Relaxed structures from a DFT study of Bi on Ga's site in free-standing monolayer GaSe

They can include metastable forms and reference structures, such as a clean host or a free molecule. Learned potentials proposed many of the starting structures, and made any amorphous part.

A slab (BiGa71Se72, charge -2), relaxed in rev-vdW-DF2:
144
Lattice="22.7553 0 0 -11.3777 19.7067 0 0 0 21" pbc="T T F"
Se -9.338 18.53 7.595
Se -0.013 2.249 7.831
Se 5.676 5.458 7.84
Se 9.481 5.466 7.834
Se 13.284 5.462 7.849
Se 11.377 8.746 7.824
Se 15.178 8.741 7.838
Se -3.781 8.752 7.829
Se 3.79 8.773 7.821
Se 7.578 8.751 7.828
Se -5.677 12.031 7.812
Se -1.889 12.043 7.836
Se 9.478 12.039 7.814
Se 13.269 12.037 7.814
Se 1.901 12.051 7.843
Se 5.685 12.052 7.819
Se -7.565 15.3 7.814
Se -3.776 15.327 7.82
Se 0.015 15.338 7.844
Se -5.677 18.625 7.849
Se -1.88 18.618 7.838
Se 9.424 18.575 7.752
Se 3.738 2.196 7.931
Se 7.573 2.192 7.851
Se 11.392 2.188 7.854
Se 15.209 2.189 7.884
Se 17.081 5.442 7.873
Se 1.886 5.513 7.858
Se -0.007 8.758 7.857
Se 3.81 15.345 7.861
Se 7.6 15.339 7.917
Se 11.34 15.344 7.885
Se 1.925 18.618 7.857
Se -1.887 5.423 8.002
Se 5.746 18.639 7.971
Se 19.034 2.172 8.072
Ga -11.262 19.605 8.828
Ga -9.464 16.461 8.946
Ga 7.589 -0.001 9.022
Ga 5.657 3.274 9.048
Ga 9.475 3.277 9.018
Ga 13.298 3.273 9.037
Ga 3.78 6.581 9.028
Ga 7.567 6.554 9.006
Ga 11.378 6.559 9.009
Ga 15.188 6.55 9.028
Ga -5.674 9.848 9.001
Ga -1.894 9.851 9.025
Ga 1.898 9.851 9.019
Ga 5.678 9.863 8.999
Ga 9.476 9.854 8.996
Ga 13.274 9.85 8.996
Ga -3.79 13.139 8.999
Ga 0.005 13.143 9.014
Ga 3.802 13.146 9.02
Ga 7.583 13.124 9.021
Ga 11.371 13.137 9.007
Ga 15.176 13.122 8.989
Ga -5.681 16.428 8.993
Ga -1.891 16.428 9.011
Ga 1.912 16.43 9.034
Ga -7.653 19.681 9.025
Ga 0.018 19.701 9.025
Ga 15.188 0.006 9.077
Ga 17.091 3.275 9.119
Ga -3.799 6.577 9.056
Ga 0.023 6.58 9.095
Ga 5.699 16.426 9.088
Ga 9.477 16.51 9.115
Ga 1.826 3.325 9.168
Ga 7.707 19.654 9.203
Ga -1.786 3.232 9.261
Ga 15.169 13.13 11.443
Ga -9.485 16.427 11.412
Ga -5.68 16.421 11.449
Ga 7.594 -0.002 11.478
Bi 0.232 0.447 11.49
Ga 5.66 3.28 11.505
Ga 9.475 3.277 11.476
Ga 13.288 3.276 11.496
Ga -3.827 6.643 11.5
Ga 3.749 6.574 11.484
Ga 7.565 6.556 11.463
Ga 11.373 6.562 11.466
Ga 15.179 6.559 11.487
Ga -5.691 9.879 11.458
Ga -1.894 9.858 11.484
Ga 1.898 9.855 11.48
Ga 5.672 9.857 11.455
Ga 9.474 9.853 11.454
Ga 13.269 9.855 11.454
Ga -3.794 13.141 11.457
Ga -0.001 13.144 11.471
Ga 3.794 13.139 11.48
Ga 7.561 13.111 11.471
Ga 11.361 13.138 11.461
Ga -1.898 16.427 11.47
Ga 1.899 16.425 11.494
Ga 5.69 16.416 11.543
Ga -7.617 19.675 11.495
Ga 0.003 19.699 11.482
Ga 3.782 19.702 11.528
Ga 1.708 2.945 11.631
Ga 17.088 3.273 11.571
Ga 0.056 6.563 11.554
Ga 9.443 16.548 11.603
Ga 7.709 19.604 11.695
Ga -1.802 3.326 11.775
Se 9.477 5.475 12.642
Se 7.58 8.756 12.624
Se 11.374 8.756 12.631
Se 15.166 8.77 12.632
Se 9.477 12.025 12.644
Se 13.271 12.038 12.629
Se -5.697 12.059 12.636
Se -1.901 12.059 12.643
Se 1.891 12.053 12.646
Se -7.583 15.309 12.595
Se -3.79 15.321 12.637
Se 11.394 15.32 12.61
Se -5.644 18.584 12.641
Se 3.831 2.138 12.707
Se 7.593 2.189 12.659
Se 11.375 2.188 12.654
Se 15.151 2.191 12.713
Se 1.947 5.484 12.664
Se 5.685 5.485 12.653
Se 13.264 5.479 12.655
Se 17.055 5.502 12.702
Se -1.962 5.636 12.695
Se -3.823 8.832 12.674
Se 0.003 8.8 12.675
Se 3.804 8.783 12.65
Se 5.674 12.02 12.656
Se 7.568 15.248 12.661
Se -0.009 15.329 12.651
Se 3.77 15.31 12.683
Se -1.889 18.609 12.657
Se 1.868 18.605 12.684
Se 5.628 18.602 12.708
Se 18.955 2.177 12.758
Se -9.364 18.471 12.761
Se 9.2 18.379 13.137
Se -0.081 2.864 13.405
